Relaxed structures from a DFT study of these cases:
- tricarbonyl(trimethylenemethane)ruthenium adsorbed on amorphous Al2O3 with 7.2 F per nm²
- the reaction Ru(tmm)(CO)3 → Ru(tmm)(CO)2* + CO (Ru(tmm)(CO)3 = tricarbonyl(trimethylenemethane)ruthenium) on amorphous Al2O3 with 7.2 F per nm²

They can include metastable forms and reference structures, such as a clean host or a free molecule. Learned potentials proposed many of the starting structures, and made any amorphous part.

A slab (Al36C7F8H12O56Ru), relaxed in r2SCAN+rVV10 with the first 52 atoms held:
120
Lattice="10.3634 0 0 -0.0736 10.699 0 0 0 32.5" pbc="T T F"
H 0.559 4.656 6
H 9.607 0.713 6.198
H 5.632 10.403 6.731
O 0.467 5.129 6.828
O 9.748 10.666 6.761
H 9.216 6.821 7.071
O 5.081 10.394 7.52
H 5.85 3.325 7.611
H 1.074 0.032 7.696
O 8.667 6.339 7.703
O 9.895 2.857 7.856
O 7.309 9.059 7.923
O 7.394 1.112 8.008
O 5.21 2.731 8.013
O 2.407 3.369 8.13
Al 9.449 4.684 8.081
Al 1.776 5.05 8.104
O 2.843 6.349 8.106
Al 8.641 10.293 8.097
O 1.708 0.529 8.281
Al 1.059 2.227 8.485
Al 5.694 1.061 8.626
O 7.882 4.029 8.639
O 9.609 8.793 8.656
Al 8.473 2.212 8.85
Al 5.698 9.097 8.78
Al 8.071 7.672 8.858
O 3.776 9.044 9.201
Al 3.864 3.176 9.336
O 0.419 4.942 9.326
O 9.387 0.712 9.424
Al 3.141 7.388 9.432
O 4.031 1.361 9.509
O 6.329 7.542 9.528
Al 2.936 10.63 9.5
O 5.972 10.427 9.972
Al 6.879 4.149 10.114
O 0.801 2.328 10.245
O 5.134 4.168 10.174
Al 10.305 8.272 10.16
O 1.593 7.613 10.329
O 9.011 7.104 10.36
O 7.605 2.534 10.503
O 2.728 4.054 10.619
Al 0.226 0.58 10.739
O 4.096 6.629 10.674
Al 0.954 4.024 10.782
O 1.936 10.629 10.955
O 7.274 5.504 11.122
Al 5.875 6.843 11.183
O 9.971 9.604 11.252
Al 4.009 4.947 11.604
Al 8.878 5.947 11.71
Al 5.892 10.091 11.682
O 10.067 4.606 11.889
Al 8.131 1.842 12.041
Al 1.985 7.234 12.044
O 9.806 1.264 12.229
O 6.345 8.377 12.213
O 7.005 0.57 12.47
O 2.485 5.622 12.532
O 5.219 5.716 12.636
O 0.301 7.43 12.653
Al 2.595 10.422 12.687
O 4.456 10.547 12.657
Al 10.076 9.134 12.903
O 2.762 8.525 12.985
O 8.051 3.237 13.112
O 2.29 1.425 13.318
O 5.21 2.494 13.298
O 8.612 5.906 13.532
O 0.893 10.181 13.595
Al 9.554 4.283 13.713
Al 0.44 1.2 13.755
Al 5.737 0.692 13.931
F 0.42 3.001 13.929
Al 3.604 2.326 14.037
Al 7.059 8.483 13.961
O 8.842 8.517 13.953
Al 6.633 3.166 14.184
Al 2.266 5.22 14.274
Al 5.151 5.961 14.367
Al 9.967 6.958 14.361
O 0.556 5.432 14.472
O 3.192 3.856 14.612
Al 2.764 8.13 14.729
O 6.607 10.001 14.67
O 3.484 6.514 14.84
O 6.49 7.058 14.82
F 4.256 1.021 15.043
O 6.176 4.646 14.979
O 9.507 1.183 15.061
O 6.8 1.689 15.093
F 1.063 7.873 15.153
Al 7.675 5.642 15.327
O 8.735 4.1 15.395
Al 7.906 0.4 15.635
F 3.435 9.296 15.658
F 9.006 6.732 15.865
Al 9.432 2.652 16.156
F 0.564 2.95 16.819
F 8.198 9.991 16.816
H 5.204 2.543 16.967
H 3.388 2.86 17.113
F 8.296 1.932 17.196
O 7.144 5.636 17.28
C 4.362 2.825 17.587
O 2.469 6.279 17.66
C 6.213 5.279 17.897
C 3.345 5.697 18.107
Ru 4.762 4.628 18.857
H 6.598 2.445 18.984
C 4.432 2.572 18.991
H 2.363 3.131 19.303
C 5.731 2.73 19.568
C 3.35 3.113 19.75
C 5.012 5.641 20.482
H 5.833 2.677 20.645
H 3.395 3.071 20.831
O 5.166 6.208 21.46

A slab (Al36C7F8H12O56Ru), relaxed in r2SCAN+rVV10 with the first 52 atoms held:
120
Lattice="10.3634 0 0 -0.0736 10.699 0 0 0 32.5" pbc="T T F"
H 0.559 4.656 6
H 9.607 0.713 6.198
H 5.632 10.403 6.731
O 0.467 5.129 6.828
O 9.748 10.666 6.761
H 9.216 6.821 7.071
O 5.081 10.394 7.52
H 5.85 3.325 7.611
H 1.074 0.032 7.696
O 8.667 6.339 7.703
O 9.895 2.857 7.856
O 7.309 9.059 7.923
O 7.394 1.112 8.008
O 5.21 2.731 8.013
O 2.407 3.369 8.13
Al 9.449 4.684 8.081
Al 1.776 5.05 8.104
O 2.843 6.349 8.106
Al 8.641 10.293 8.097
O 1.708 0.529 8.281
Al 1.059 2.227 8.485
Al 5.694 1.061 8.626
O 7.882 4.029 8.639
O 9.609 8.793 8.656
Al 8.473 2.212 8.85
Al 5.698 9.097 8.78
Al 8.071 7.672 8.858
O 3.776 9.044 9.201
Al 3.864 3.176 9.336
O 0.419 4.942 9.326
O 9.387 0.712 9.424
Al 3.141 7.388 9.432
O 4.031 1.361 9.509
O 6.329 7.542 9.528
Al 2.936 10.63 9.5
O 5.972 10.427 9.972
Al 6.879 4.149 10.114
O 0.801 2.328 10.245
O 5.134 4.168 10.174
Al 10.305 8.272 10.16
O 1.593 7.613 10.329
O 9.011 7.104 10.36
O 7.605 2.534 10.503
O 2.728 4.054 10.619
Al 0.226 0.58 10.739
O 4.096 6.629 10.674
Al 0.954 4.024 10.782
O 1.936 10.629 10.955
O 7.274 5.504 11.122
Al 5.875 6.843 11.183
O 9.971 9.604 11.252
Al 4.009 4.947 11.604
Al 8.878 5.947 11.71
Al 5.891 10.091 11.682
O 10.067 4.606 11.889
Al 8.131 1.842 12.041
Al 1.985 7.233 12.044
O 9.806 1.265 12.228
O 6.343 8.377 12.214
O 7.005 0.57 12.469
O 2.485 5.621 12.532
O 5.218 5.715 12.636
O 0.301 7.429 12.654
Al 2.595 10.422 12.686
O 4.456 10.547 12.657
Al 10.075 9.134 12.903
O 2.762 8.524 12.985
O 8.05 3.238 13.111
O 2.289 1.425 13.317
O 5.207 2.497 13.295
O 8.611 5.905 13.532
O 0.893 10.181 13.593
Al 9.554 4.283 13.714
Al 0.44 1.2 13.753
Al 5.736 0.692 13.931
F 0.42 3.002 13.931
Al 3.603 2.327 14.037
Al 7.058 8.486 13.964
O 8.841 8.515 13.951
Al 6.63 3.168 14.18
Al 2.265 5.219 14.273
Al 5.151 5.962 14.367
Al 9.966 6.958 14.361
O 0.555 5.432 14.473
O 3.187 3.854 14.616
Al 2.763 8.129 14.729
O 6.604 10.003 14.673
O 3.483 6.514 14.839
O 6.489 7.059 14.82
F 4.255 1.023 15.042
O 6.175 4.646 14.979
O 9.509 1.183 15.057
O 6.799 1.69 15.087
F 1.062 7.873 15.152
Al 7.673 5.643 15.328
O 8.733 4.098 15.398
Al 7.906 0.404 15.644
F 3.433 9.293 15.661
F 9.005 6.732 15.865
Al 9.427 2.647 16.153
F 0.545 2.949 16.843
F 8.212 9.963 16.791
H 5.175 2.553 16.981
H 3.363 2.89 17.119
F 8.286 1.891 17.174
O 7.138 5.64 17.28
C 4.334 2.846 17.598
O 2.474 6.327 17.66
C 6.207 5.289 17.899
C 3.343 5.735 18.107
Ru 4.749 4.654 18.861
H 6.561 2.45 19.005
C 4.397 2.602 19.003
H 2.333 3.185 19.306
C 5.695 2.749 19.583
C 3.318 3.157 19.755
C 5.008 5.67 20.482
H 5.793 2.701 20.661
H 3.359 3.119 20.837
O 5.168 6.243 21.454

A slab (Al36C7F8H12O56Ru), relaxed in r2SCAN+rVV10 with the first 52 atoms held:
120
Lattice="10.3634 0 0 -0.0736 10.699 0 0 0 32.5" pbc="T T F"
H 0.559 4.656 6
H 9.607 0.713 6.198
H 5.632 10.403 6.731
O 0.467 5.129 6.828
O 9.748 10.666 6.761
H 9.216 6.821 7.071
O 5.081 10.394 7.52
H 5.85 3.325 7.611
H 1.074 0.032 7.696
O 8.667 6.339 7.703
O 9.895 2.857 7.856
O 7.309 9.059 7.923
O 7.394 1.112 8.008
O 5.21 2.731 8.013
O 2.407 3.369 8.13
Al 9.449 4.684 8.081
Al 1.776 5.05 8.104
O 2.843 6.349 8.106
Al 8.641 10.293 8.097
O 1.708 0.529 8.281
Al 1.059 2.227 8.485
Al 5.694 1.061 8.626
O 7.882 4.029 8.639
O 9.609 8.793 8.656
Al 8.473 2.212 8.85
Al 5.698 9.097 8.78
Al 8.071 7.672 8.858
O 3.776 9.044 9.201
Al 3.864 3.176 9.336
O 0.419 4.942 9.326
O 9.387 0.712 9.424
Al 3.141 7.388 9.432
O 4.031 1.361 9.509
O 6.329 7.542 9.528
Al 2.936 10.63 9.5
O 5.972 10.427 9.972
Al 6.879 4.149 10.114
O 0.801 2.328 10.245
O 5.134 4.168 10.174
Al 10.305 8.272 10.16
O 1.593 7.613 10.329
O 9.011 7.104 10.36
O 7.605 2.534 10.503
O 2.728 4.054 10.619
Al 0.226 0.58 10.739
O 4.096 6.629 10.674
Al 0.954 4.024 10.782
O 1.936 10.629 10.955
O 7.274 5.504 11.122
Al 5.875 6.843 11.183
O 9.971 9.604 11.252
Al 4.009 4.947 11.604
Al 8.882 5.94 11.689
Al 5.894 10.09 11.675
O 10.07 4.606 11.89
Al 8.142 1.84 12.044
Al 1.984 7.245 12.049
O 9.821 1.267 12.244
O 6.345 8.379 12.206
O 7.015 0.563 12.461
O 2.471 5.629 12.529
O 4.458 10.552 12.635
O 5.207 5.715 12.652
O 0.303 7.441 12.668
Al 2.597 10.438 12.675
Al 10.071 9.149 12.909
O 2.764 8.533 12.995
O 8.041 3.253 13.093
O 2.295 1.446 13.254
O 5.214 2.521 13.269
O 8.608 5.909 13.502
O 0.902 10.182 13.6
Al 9.561 4.263 13.699
Al 0.465 1.203 13.801
Al 5.742 0.704 13.907
O 8.831 8.51 13.948
Al 3.603 2.336 13.997
F 0.442 3.014 13.957
Al 7.042 8.505 13.958
Al 6.624 3.177 14.186
Al 2.242 5.22 14.269
Al 5.094 5.953 14.391
Al 9.959 6.976 14.373
O 0.529 5.439 14.48
O 3.201 3.87 14.577
Al 2.736 8.146 14.737
O 6.574 10.008 14.675
O 6.463 7.059 14.782
O 3.435 6.522 14.859
F 4.262 1.018 14.985
O 9.468 1.226 15.042
O 6.161 4.662 15.007
O 6.789 1.693 15.062
Al 7.663 5.657 15.112
F 1.033 7.883 15.18
O 8.663 4.105 15.356
Al 7.892 0.412 15.66
F 3.424 9.273 15.706
F 8.914 6.695 15.857
O 1.722 0.963 16.027
Al 9.324 2.663 16.161
F 8.276 9.883 16.688
C 2.311 1.226 16.984
F 0.303 3.135 17.001
F 8.211 1.784 17.133
H 4.952 10.473 17.239
O 4.267 4.395 17.605
H 6.046 1.161 17.913
C 5.181 0.517 18.011
C 3.894 3.367 17.951
Ru 3.31 1.64 18.528
H 3.171 9.496 18.614
C 4.668 0.272 19.322
C 3.353 10.261 19.359
C 1.805 2.253 19.556
C 4.762 1.376 20.225
H 5.63 2.021 20.167
O 0.914 2.602 20.179
H 2.845 10.14 20.308
H 4.287 1.301 21.195

A slab (Al36C7F8H12O56Ru), relaxed in r2SCAN+rVV10 with the first 52 atoms held:
120
Lattice="10.3634 0 0 -0.0736 10.699 0 0 0 32.5" pbc="T T F"
H 0.559 4.656 6
H 9.607 0.713 6.198
H 5.632 10.403 6.731
O 0.467 5.129 6.828
O 9.748 10.666 6.761
H 9.216 6.821 7.071
O 5.081 10.394 7.52
H 5.85 3.325 7.611
H 1.074 0.032 7.696
O 8.667 6.339 7.703
O 9.895 2.857 7.856
O 7.309 9.059 7.923
O 7.394 1.112 8.008
O 5.21 2.731 8.013
O 2.407 3.369 8.13
Al 9.449 4.684 8.081
Al 1.776 5.05 8.104
O 2.843 6.349 8.106
Al 8.641 10.293 8.097
O 1.708 0.529 8.281
Al 1.059 2.227 8.485
Al 5.694 1.061 8.626
O 7.882 4.029 8.639
O 9.609 8.793 8.656
Al 8.473 2.212 8.85
Al 5.698 9.097 8.78
Al 8.071 7.672 8.858
O 3.776 9.044 9.201
Al 3.864 3.176 9.336
O 0.419 4.942 9.326
O 9.387 0.712 9.424
Al 3.141 7.388 9.432
O 4.031 1.361 9.509
O 6.329 7.542 9.528
Al 2.936 10.63 9.5
O 5.972 10.427 9.972
Al 6.879 4.149 10.114
O 0.801 2.328 10.245
O 5.134 4.168 10.174
Al 10.305 8.272 10.16
O 1.593 7.613 10.329
O 9.011 7.104 10.36
O 7.605 2.534 10.503
O 2.728 4.054 10.619
Al 0.226 0.58 10.739
O 4.096 6.629 10.674
Al 0.954 4.024 10.782
O 1.936 10.629 10.955
O 7.274 5.504 11.122
Al 5.875 6.843 11.183
O 9.971 9.604 11.252
Al 4.009 4.947 11.604
Al 8.878 5.945 11.709
Al 5.893 10.092 11.682
O 10.068 4.608 11.889
Al 8.134 1.842 12.043
Al 1.985 7.231 12.04
O 9.812 1.268 12.227
O 6.343 8.378 12.212
O 7.017 0.559 12.472
O 2.484 5.623 12.534
O 5.217 5.716 12.638
O 0.303 7.429 12.652
Al 2.602 10.425 12.686
O 4.462 10.546 12.665
Al 10.077 9.136 12.902
O 2.766 8.523 12.976
O 8.054 3.24 13.111
O 2.306 1.424 13.332
O 5.221 2.488 13.305
O 8.61 5.901 13.533
O 0.902 10.18 13.586
Al 0.456 1.203 13.747
Al 9.555 4.278 13.713
Al 5.752 0.693 13.939
F 0.432 3.007 13.922
O 8.84 8.513 13.943
Al 7.057 8.487 13.957
Al 3.62 2.327 14.059
Al 6.64 3.167 14.195
Al 2.265 5.219 14.276
Al 5.143 5.955 14.37
Al 9.965 6.956 14.353
O 0.554 5.43 14.474
O 3.22 3.872 14.599
Al 2.748 8.129 14.715
O 6.604 9.996 14.692
O 3.477 6.522 14.849
O 6.484 7.061 14.814
O 9.531 1.178 15.042
O 6.175 4.647 14.988
F 4.278 1.03 15.068
O 6.829 1.681 15.077
F 1.051 7.874 15.15
Al 7.671 5.641 15.318
O 8.724 4.089 15.401
F 3.373 9.321 15.647
Al 7.938 0.408 15.654
F 9.008 6.733 15.859
Al 9.422 2.633 16.147
F 8.277 9.889 16.73
F 0.519 2.946 16.854
F 8.303 1.779 17.134
O 7.136 5.732 17.264
H 6.181 9.361 17.263
H 4.402 9.659 17.641
O 2.562 6.659 17.843
C 6.395 6.35 17.929
C 5.372 9.325 17.981
C 3.578 6.875 18.319
Ru 5.299 7.347 19.049
H 7.747 8.813 19.045
C 5.684 9.372 19.372
C 6.916 8.746 19.737
H 3.598 9.462 19.96
C 4.583 9.115 20.247
C 5.315 6.145 20.556
H 7.158 8.637 20.787
H 4.769 9.019 21.309
O 5.333 5.46 21.468

A slab (Al36C7F8H12O56Ru), relaxed in r2SCAN+rVV10 with the first 52 atoms held:
120
Lattice="10.3634 0 0 -0.0736 10.699 0 0 0 32.5" pbc="T T F"
H 0.559 4.656 6
H 9.607 0.713 6.198
H 5.632 10.403 6.731
O 0.467 5.129 6.828
O 9.748 10.666 6.761
H 9.216 6.821 7.071
O 5.081 10.394 7.52
H 5.85 3.325 7.611
H 1.074 0.032 7.696
O 8.667 6.339 7.703
O 9.895 2.857 7.856
O 7.309 9.059 7.923
O 7.394 1.112 8.008
O 5.21 2.731 8.013
O 2.407 3.369 8.13
Al 9.449 4.684 8.081
Al 1.776 5.05 8.104
O 2.843 6.349 8.106
Al 8.641 10.293 8.097
O 1.708 0.529 8.281
Al 1.059 2.227 8.485
Al 5.694 1.061 8.626
O 7.882 4.029 8.639
O 9.609 8.793 8.656
Al 8.473 2.212 8.85
Al 5.698 9.097 8.78
Al 8.071 7.672 8.858
O 3.776 9.044 9.201
Al 3.864 3.176 9.336
O 0.419 4.942 9.326
O 9.387 0.712 9.424
Al 3.141 7.388 9.432
O 4.031 1.361 9.509
O 6.329 7.542 9.528
Al 2.936 10.63 9.5
O 5.972 10.427 9.972
Al 6.879 4.149 10.114
O 0.801 2.328 10.245
O 5.134 4.168 10.174
Al 10.305 8.272 10.16
O 1.593 7.613 10.329
O 9.011 7.104 10.36
O 7.605 2.534 10.503
O 2.728 4.054 10.619
Al 0.226 0.58 10.739
O 4.096 6.629 10.674
Al 0.954 4.024 10.782
O 1.936 10.629 10.955
O 7.274 5.504 11.122
Al 5.875 6.843 11.183
O 9.971 9.604 11.252
Al 4.009 4.947 11.604
Al 8.877 5.945 11.707
Al 5.893 10.092 11.682
O 10.067 4.609 11.887
Al 8.133 1.839 12.042
Al 1.987 7.235 12.042
O 9.811 1.267 12.227
O 6.344 8.379 12.21
O 7.013 0.561 12.471
O 2.479 5.622 12.528
O 5.212 5.713 12.645
O 0.305 7.432 12.655
Al 2.602 10.427 12.684
O 4.46 10.547 12.662
Al 10.077 9.138 12.903
O 2.766 8.527 12.981
O 8.051 3.241 13.105
O 2.301 1.427 13.327
O 5.214 2.49 13.3
O 8.613 5.901 13.53
O 0.902 10.181 13.589
Al 0.453 1.202 13.748
Al 9.557 4.277 13.707
Al 5.746 0.689 13.94
F 0.434 3.008 13.916
O 8.842 8.512 13.945
Al 7.057 8.488 13.958
Al 3.615 2.327 14.055
Al 6.635 3.163 14.184
Al 2.261 5.218 14.268
Al 5.134 5.95 14.383
Al 9.965 6.961 14.354
O 0.552 5.435 14.476
O 3.217 3.873 14.603
Al 2.757 8.136 14.722
O 6.604 9.997 14.687
O 3.463 6.518 14.845
O 6.491 7.049 14.792
O 9.524 1.181 15.041
O 6.176 4.64 14.991
F 4.269 1.026 15.06
O 6.819 1.684 15.077
F 1.056 7.878 15.158
Al 7.67 5.636 15.292
O 8.731 4.09 15.387
Al 7.924 0.407 15.657
F 3.432 9.278 15.68
F 8.989 6.735 15.862
Al 9.428 2.635 16.14
F 8.273 9.917 16.747
F 0.527 2.969 16.834
F 8.295 1.825 17.137
H 6.959 4.388 17.542
H 4.581 4.992 17.473
C 6.196 6.448 17.6
C 7.206 5.424 17.742
C 4.85 5.997 17.779
H 4.057 6.734 17.768
H 8.248 5.695 17.856
H 7.539 8.073 18.12
H 5.755 8.492 18.133
C 6.516 7.721 18.152
Ru 6.111 6.078 19.63
C 5.649 4.348 20.337
O 5.363 3.315 20.726
C 4.885 7.041 20.712
C 7.621 6.412 20.767
O 4.132 7.643 21.323
O 8.534 6.631 21.415

A slab (Al36C7F8H12O56Ru), relaxed in r2SCAN+rVV10 with the first 52 atoms held:
120
Lattice="10.3634 0 0 -0.0736 10.699 0 0 0 32.5" pbc="T T F"
H 0.559 4.656 6
H 9.607 0.713 6.198
H 5.632 10.403 6.731
O 0.467 5.129 6.828
O 9.748 10.666 6.761
H 9.216 6.821 7.071
O 5.081 10.394 7.52
H 5.85 3.325 7.611
H 1.074 0.032 7.696
O 8.667 6.339 7.703
O 9.895 2.857 7.856
O 7.309 9.059 7.923
O 7.394 1.112 8.008
O 5.21 2.731 8.013
O 2.407 3.369 8.13
Al 9.449 4.684 8.081
Al 1.776 5.05 8.104
O 2.843 6.349 8.106
Al 8.641 10.293 8.097
O 1.708 0.529 8.281
Al 1.059 2.227 8.485
Al 5.694 1.061 8.626
O 7.882 4.029 8.639
O 9.609 8.793 8.656
Al 8.473 2.212 8.85
Al 5.698 9.097 8.78
Al 8.071 7.672 8.858
O 3.776 9.044 9.201
Al 3.864 3.176 9.336
O 0.419 4.942 9.326
O 9.387 0.712 9.424
Al 3.141 7.388 9.432
O 4.031 1.361 9.509
O 6.329 7.542 9.528
Al 2.936 10.63 9.5
O 5.972 10.427 9.972
Al 6.879 4.149 10.114
O 0.801 2.328 10.245
O 5.134 4.168 10.174
Al 10.305 8.272 10.16
O 1.593 7.613 10.329
O 9.011 7.104 10.36
O 7.605 2.534 10.503
O 2.728 4.054 10.619
Al 0.226 0.58 10.739
O 4.096 6.629 10.674
Al 0.954 4.024 10.782
O 1.936 10.629 10.955
O 7.274 5.504 11.122
Al 5.875 6.843 11.183
O 9.971 9.604 11.252
Al 4.009 4.947 11.604
Al 8.878 5.946 11.71
Al 5.891 10.091 11.682
O 10.067 4.606 11.889
Al 8.131 1.843 12.041
Al 1.985 7.232 12.044
O 9.806 1.265 12.228
O 6.344 8.378 12.213
O 7.004 0.571 12.468
O 2.486 5.62 12.535
O 5.219 5.716 12.635
O 0.302 7.429 12.654
Al 2.595 10.424 12.686
O 4.456 10.548 12.657
Al 10.077 9.133 12.903
O 2.762 8.525 12.983
O 8.05 3.239 13.112
O 2.289 1.426 13.319
O 5.205 2.498 13.296
O 8.612 5.906 13.532
O 0.894 10.182 13.593
Al 9.554 4.283 13.714
Al 0.44 1.201 13.754
Al 5.735 0.693 13.93
F 0.419 3.002 13.93
Al 3.602 2.329 14.041
Al 7.059 8.485 13.961
O 8.842 8.516 13.952
Al 6.63 3.168 14.181
Al 2.266 5.219 14.279
Al 5.152 5.964 14.366
Al 9.967 6.958 14.362
O 0.555 5.432 14.473
O 3.188 3.854 14.627
Al 2.764 8.131 14.727
O 6.604 10.003 14.67
O 3.486 6.516 14.838
O 6.49 7.06 14.819
F 4.256 1.022 15.043
O 6.175 4.647 14.977
O 9.506 1.182 15.057
O 6.799 1.69 15.087
F 1.063 7.873 15.152
Al 7.673 5.643 15.327
O 8.733 4.099 15.398
Al 7.906 0.401 15.638
F 3.431 9.296 15.659
F 9.004 6.732 15.866
Al 9.427 2.648 16.154
F 0.55 2.942 16.835
F 8.209 9.969 16.794
H 5.278 2.48 17.025
F 8.287 1.904 17.18
H 3.453 2.739 17.154
O 7.128 5.642 17.278
C 4.424 2.752 17.633
O 2.395 6.114 17.584
C 6.196 5.277 17.888
C 3.296 5.591 18.053
Ru 4.752 4.609 18.848
C 4.492 2.548 19.044
H 6.66 2.495 19.058
H 2.402 3.046 19.324
C 5.779 2.77 19.625
C 3.386 3.074 19.778
C 4.945 5.685 20.439
H 5.875 2.754 20.704
H 3.423 3.068 20.86
O 5.064 6.296 21.395

A slab (Al36F8H6O53), relaxed in r2SCAN+rVV10 with the first 52 atoms held:
103
Lattice="10.3634 0 0 -0.0736 10.699 0 0 0 32.5" pbc="T T F"
H 0.559 4.656 6
H 9.607 0.713 6.199
H 5.632 10.403 6.731
O 0.467 5.129 6.829
O 9.748 10.666 6.761
H 9.216 6.821 7.071
O 5.081 10.394 7.52
H 5.85 3.325 7.611
H 1.074 0.032 7.696
O 8.667 6.339 7.703
O 9.895 2.857 7.856
O 7.309 9.059 7.923
O 7.394 1.112 8.008
O 5.21 2.731 8.013
O 2.407 3.369 8.13
Al 9.449 4.684 8.081
Al 1.776 5.05 8.104
O 2.843 6.349 8.106
Al 8.641 10.293 8.097
O 1.708 0.529 8.281
Al 1.059 2.227 8.485
Al 5.694 1.061 8.626
O 7.882 4.029 8.639
O 9.609 8.793 8.656
Al 8.473 2.212 8.85
Al 5.698 9.097 8.78
Al 8.071 7.672 8.858
O 3.776 9.044 9.201
Al 3.864 3.176 9.336
O 0.419 4.942 9.326
O 9.387 0.712 9.424
Al 3.141 7.388 9.432
O 4.031 1.361 9.509
O 6.329 7.542 9.528
Al 2.936 10.63 9.5
O 5.972 10.427 9.972
Al 6.879 4.149 10.114
O 0.801 2.328 10.245
O 5.134 4.168 10.174
Al 10.305 8.272 10.16
O 1.593 7.613 10.329
O 9.011 7.104 10.36
O 7.605 2.534 10.503
O 2.728 4.054 10.619
Al 0.226 0.58 10.739
O 4.096 6.629 10.674
Al 0.954 4.024 10.781
O 1.936 10.629 10.955
O 7.274 5.504 11.122
Al 5.875 6.843 11.183
O 9.971 9.604 11.252
Al 4.009 4.947 11.604
Al 8.883 5.942 11.691
Al 5.891 10.093 11.684
O 10.067 4.608 11.882
Al 8.13 1.838 12.044
Al 1.98 7.239 12.044
O 9.811 1.27 12.224
O 6.341 8.377 12.21
O 7.018 0.555 12.473
O 2.473 5.628 12.527
O 5.212 5.704 12.652
O 0.298 7.429 12.66
Al 2.603 10.425 12.69
O 4.46 10.549 12.662
Al 10.067 9.135 12.905
O 2.76 8.525 12.983
O 8.048 3.245 13.103
O 2.309 1.423 13.336
O 5.234 2.49 13.311
O 8.613 5.896 13.507
O 0.895 10.179 13.584
Al 0.457 1.202 13.747
Al 9.571 4.26 13.693
Al 5.751 0.687 13.949
F 0.456 3.013 13.89
O 8.833 8.494 13.947
Al 7.043 8.491 13.964
Al 3.627 2.331 14.053
Al 6.648 3.154 14.214
Al 2.253 5.224 14.267
Al 5.103 5.929 14.391
Al 9.965 6.968 14.374
O 0.54 5.433 14.476
O 3.251 3.899 14.559
Al 2.744 8.145 14.728
O 6.595 9.993 14.691
O 6.472 7.037 14.782
O 3.449 6.526 14.861
O 9.528 1.195 15.025
O 6.179 4.645 15.026
F 4.278 1.04 15.066
O 6.834 1.671 15.085
Al 7.681 5.641 15.121
F 1.04 7.876 15.167
O 8.704 4.085 15.367
F 3.403 9.332 15.635
Al 7.941 0.396 15.672
F 8.927 6.682 15.862
Al 9.414 2.636 16.137
F 8.338 9.853 16.672
F 0.524 2.994 16.789
F 8.314 1.765 17.126

A slab (Al36C6F8H12O55Ru), relaxed in r2SCAN+rVV10 with the first 52 atoms held:
118
Lattice="10.3634 0 0 -0.0736 10.699 0 0 0 32.5" pbc="T T F"
H 0.559 4.656 6
H 9.607 0.713 6.199
H 5.632 10.403 6.731
O 0.467 5.129 6.829
O 9.748 10.666 6.761
H 9.216 6.821 7.071
O 5.081 10.394 7.52
H 5.85 3.325 7.611
H 1.074 0.032 7.696
O 8.667 6.339 7.703
O 9.895 2.857 7.856
O 7.309 9.059 7.923
O 7.394 1.112 8.008
O 5.21 2.731 8.013
O 2.407 3.369 8.13
Al 9.449 4.684 8.081
Al 1.776 5.05 8.104
O 2.843 6.349 8.106
Al 8.641 10.293 8.097
O 1.708 0.529 8.281
Al 1.059 2.227 8.485
Al 5.694 1.061 8.626
O 7.882 4.029 8.639
O 9.609 8.793 8.656
Al 8.473 2.212 8.85
Al 5.698 9.097 8.78
Al 8.071 7.672 8.858
O 3.776 9.044 9.201
Al 3.864 3.176 9.336
O 0.419 4.942 9.326
O 9.387 0.712 9.424
Al 3.141 7.388 9.432
O 4.031 1.361 9.509
O 6.329 7.542 9.528
Al 2.936 10.63 9.5
O 5.972 10.427 9.972
Al 6.879 4.149 10.114
O 0.801 2.328 10.245
O 5.134 4.168 10.174
Al 10.305 8.272 10.16
O 1.593 7.613 10.329
O 9.011 7.104 10.36
O 7.605 2.534 10.503
O 2.728 4.054 10.619
Al 0.226 0.58 10.739
O 4.096 6.629 10.674
Al 0.954 4.024 10.781
O 1.936 10.629 10.955
O 7.274 5.504 11.122
Al 5.875 6.843 11.183
O 9.971 9.604 11.252
Al 4.009 4.947 11.604
Al 8.878 5.938 11.707
Al 5.89 10.097 11.681
O 10.068 4.597 11.891
Al 8.13 1.847 12.048
Al 1.992 7.235 12.038
O 9.808 1.268 12.23
O 6.342 8.386 12.208
O 7.008 0.567 12.474
O 2.487 5.625 12.531
O 5.217 5.716 12.641
O 0.31 7.434 12.649
Al 2.6 10.428 12.687
O 4.46 10.554 12.662
Al 10.081 9.136 12.901
O 2.771 8.528 12.969
O 8.046 3.243 13.12
O 2.291 1.43 13.327
O 5.205 2.505 13.296
O 8.617 5.904 13.525
O 0.902 10.179 13.591
Al 9.543 4.285 13.725
Al 0.444 1.196 13.753
Al 5.737 0.702 13.931
Al 7.061 8.492 13.947
O 8.844 8.522 13.946
F 0.397 2.99 13.969
Al 3.605 2.332 14.054
Al 6.619 3.185 14.19
Al 2.269 5.224 14.273
Al 9.972 6.95 14.334
Al 5.151 5.965 14.376
O 0.557 5.424 14.468
O 3.197 3.866 14.609
Al 2.771 8.137 14.711
O 6.614 10.005 14.693
O 3.48 6.522 14.85
O 6.492 7.07 14.798
O 6.17 4.656 15.008
F 4.27 1.035 15.055
O 9.503 1.145 15.052
O 6.805 1.696 15.071
F 1.073 7.872 15.143
O 8.714 4.092 15.422
Al 7.656 5.648 15.387
Al 7.895 0.417 15.645
F 3.444 9.323 15.61
F 9.049 6.736 15.841
Al 9.396 2.619 16.146
F 8.208 9.884 16.773
F 0.475 2.9 16.898
F 8.272 1.738 17.124
O 7.137 5.924 17.267
C 7.199 7.031 17.718
C 5.511 9.155 18.359
O 4.391 9.379 18.432
Ru 7.354 8.671 18.471
H 10.116 9.084 18.84
C 9.405 8.438 19.342
H 8.712 0.322 19.412
H 9.709 7.411 19.5
C 7.975 10.32 19.905
C 8.433 9.013 20.211
H 7.228 0.039 20.474
C 7.359 8.099 20.541
H 7.604 7.057 20.709
H 6.518 8.475 21.111
